Relaxed structures: R-3m SrSn2As2(0001) on P63mc Ru7B3(0001)

3 cells of SrSn2As2(0001) on 1 of Ru7B3(0001), with [1-100] along [11-20]; the film is strained by +1.7% and +1.7% in the plane and −1.7% along its normal. The learned potential PET-MAD placed the film on the substrate, for up to three pairs of terminations. DFT then relaxed up to 6 Å on each side of the interface, with the rest of the substrate held and the rest of the film rigid, and the same atoms of each slab alone.

The interface (12 As, 15 B, 35 Ru, 12 Sn and 6 Sr atoms), relaxed in r2SCAN+rVV10:
80
Lattice="7.4536 0 0 -3.7268 6.455 0 0 0 40.32" pbc="T T F"
B 2.046 1.179 6.529
B 5.413 1.178 6.531
B 3.731 4.094 6.531
Ru 0.003 1.609 6.753
Ru -2.332 5.648 6.754
Ru 2.337 5.647 6.755
Ru 3.727 0.47 7.383
Ru 2.274 2.991 7.382
Ru 5.185 2.991 7.38
Ru 0.003 4.304 7.45
B 0.001 2.462 8.62
B -1.594 5.22 8.62
B 1.595 5.223 8.62
Ru 1.399 0.806 8.912
Ru 6.054 0.808 8.911
Ru 3.728 4.838 8.913
Ru 3.724 2.15 9.715
Ru -1.411 3.486 9.811
Ru 1.411 3.488 9.811
Ru -0.001 5.93 9.812
B 2.124 1.225 10.888
B 5.33 1.225 10.887
B 3.726 4.003 10.888
Ru 0 1.571 11.317
Ru -2.366 5.67 11.317
Ru 2.366 5.67 11.317
Ru 3.728 0.559 12.14
Ru 2.349 2.947 12.142
Ru 5.106 2.946 12.141
Ru -0.001 4.304 12.132
B 0 2.462 13.27
B -1.595 5.224 13.27
B 1.594 5.224 13.27
Ru 1.381 0.796 13.628
Ru 6.072 0.798 13.626
Ru 3.727 4.861 13.627
Ru 3.726 2.153 14.463
Ru -1.477 3.449 14.506
Ru 1.478 3.45 14.507
Ru 0 6.01 14.506
B 2.135 1.237 15.685
B 5.315 1.231 15.687
B 3.729 3.988 15.686
Ru -0.001 1.643 15.797
Ru -2.303 5.634 15.797
Ru 2.304 5.633 15.797
Ru 0 4.304 16.423
Ru 3.725 0.523 17.012
Ru 2.315 2.968 17.012
Ru 5.137 2.966 17.012
Sn 0.015 2.259 18.37
Sn -1.779 5.312 18.371
Sn 1.762 5.34 18.37
As 3.725 2.153 18.93
As 0 0 19.931
As 0 4.302 20.238
Sr 2.492 0.072 21.789
Sr 6.144 2.12 21.788
Sr 2.546 4.257 21.787
As 1.243 2.15 23.727
As -2.484 4.302 23.727
As 1.243 6.454 23.727
Sn 3.723 2.148 25.054
Sn -0.003 4.299 25.054
Sn 3.723 6.451 25.054
Sn 6.206 2.149 27.252
Sn 2.479 4.3 27.252
Sn -1.248 6.452 27.252
As 1.242 2.148 28.579
As 4.969 4.3 28.579
As 1.242 6.452 28.579
Sr 0.001 0 30.518
Sr 3.728 2.151 30.518
Sr 0.001 4.303 30.518
As 2.486 0.001 32.422
As -1.241 2.153 32.422
As 2.486 4.304 32.422
Sn 1.241 2.149 33.781
Sn 4.968 4.301 33.781
Sn 1.241 6.452 33.781

The strained slab of R-3m SrSn2As2(0001) alone (12 As, 12 Sn and 6 Sr atoms), relaxed in r2SCAN+rVV10:
30
Lattice="7.4536 0 0 -3.7268 6.455 0 0 0 28.8" pbc="T T F"
Sn 1.244 2.143 6.71
Sn 4.97 4.295 6.71
Sn 1.244 6.447 6.71
As 3.728 2.144 8.084
As 0.002 4.295 8.084
As 3.728 6.447 8.084
Sr 6.213 2.144 10.018
Sr 2.486 4.296 10.019
Sr -1.24 6.447 10.019
As 1.245 2.144 11.973
As 4.971 4.296 11.973
As 1.245 6.447 11.973
Sn 3.725 2.142 13.3
Sn -0.002 4.293 13.3
Sn 3.725 6.445 13.3
Sn 6.208 2.143 15.498
Sn 2.481 4.294 15.498
Sn -1.246 6.446 15.498
As 1.244 2.142 16.825
As 4.971 4.294 16.825
As 1.244 6.446 16.825
Sr 3.73 2.145 18.764
Sr 0.003 4.297 18.764
Sr -3.724 6.449 18.764
As -1.239 2.147 20.669
As 2.488 4.298 20.669
As -1.239 6.45 20.669
Sn 1.243 2.143 22.027
Sn 4.97 4.295 22.027
Sn 1.243 6.446 22.027

The interface (12 As, 15 B, 35 Ru, 12 Sn and 6 Sr atoms), relaxed in r2SCAN+rVV10:
80
Lattice="7.4536 0 0 -3.7268 6.455 0 0 0 40.96" pbc="T T F"
Ru 3.722 2.145 6.819
Ru -1.298 3.55 6.891
Ru 1.302 3.549 6.891
Ru 0.004 5.793 6.891
B 2.018 1.162 7.471
B 5.436 1.162 7.464
B 3.728 4.12 7.468
Ru 0 1.593 8.145
Ru -2.344 5.653 8.145
Ru 2.346 5.654 8.146
Ru 3.727 0.63 9.031
Ru 2.413 2.906 9.032
Ru 5.037 2.905 9.03
Ru -0.006 4.303 9.049
B 0.001 2.413 10.096
B -1.639 5.246 10.102
B 1.634 5.247 10.097
Ru 1.386 0.799 10.517
Ru 6.066 0.799 10.517
Ru 3.726 4.852 10.518
Ru 3.725 2.151 11.346
Ru -1.373 3.508 11.356
Ru 1.368 3.511 11.358
Ru -0.002 5.885 11.36
B 2.128 1.214 12.475
B 5.336 1.227 12.464
B 3.751 4.008 12.468
Ru -0.002 1.598 12.844
Ru 2.325 5.65 12.834
Ru -2.341 5.649 12.852
Ru 3.75 0.518 13.71
Ru 2.342 2.972 13.678
Ru 5.141 2.951 13.703
Ru 0.035 4.274 13.664
B -0.041 2.502 14.845
B 1.553 5.237 14.85
B -1.525 5.266 14.799
Ru 1.399 0.802 15.094
Ru 3.718 4.876 15.13
Ru 6.082 0.771 15.164
Ru 1.476 3.465 16.042
Ru -1.503 3.613 16.089
Ru 0.04 6.088 16.172
Ru 3.742 2.25 16.252
B 2.111 1.147 17.001
B 5.313 1.079 17.068
B 4.007 4.227 17.073
Ru -0.004 1.645 17.204
Ru 2.391 5.59 17.509
Ru -2.159 5.771 17.767
Sn -0.024 4.185 18.275
Sn 3.393 2.394 18.97
Sn 6.98 0.628 19.514
As 2.016 4.571 20.009
As 2.067 0.091 20.095
As 5.518 2.525 20.607
Sr 0.695 2.526 22.145
Sr 4.379 0.264 22.251
Sr 4.382 4.692 22.262
As 6.857 0.328 24.168
As 3.13 2.479 24.168
As -0.597 4.631 24.168
Sn 1.884 0.325 25.496
Sn 5.611 2.477 25.496
Sn 1.884 4.629 25.496
Sn 4.366 0.326 27.694
Sn 0.64 2.478 27.694
Sn 4.366 4.629 27.694
As 6.856 0.326 29.021
As 3.13 2.477 29.021
As -0.597 4.629 29.021
Sr 1.889 0.329 30.959
Sr 5.616 2.481 30.959
Sr 1.889 4.632 30.959
As 4.373 0.33 32.864
As 0.646 2.482 32.864
As 4.373 4.633 32.864
Sn 6.855 0.326 34.222
Sn 3.129 2.478 34.222
Sn -0.598 4.63 34.222
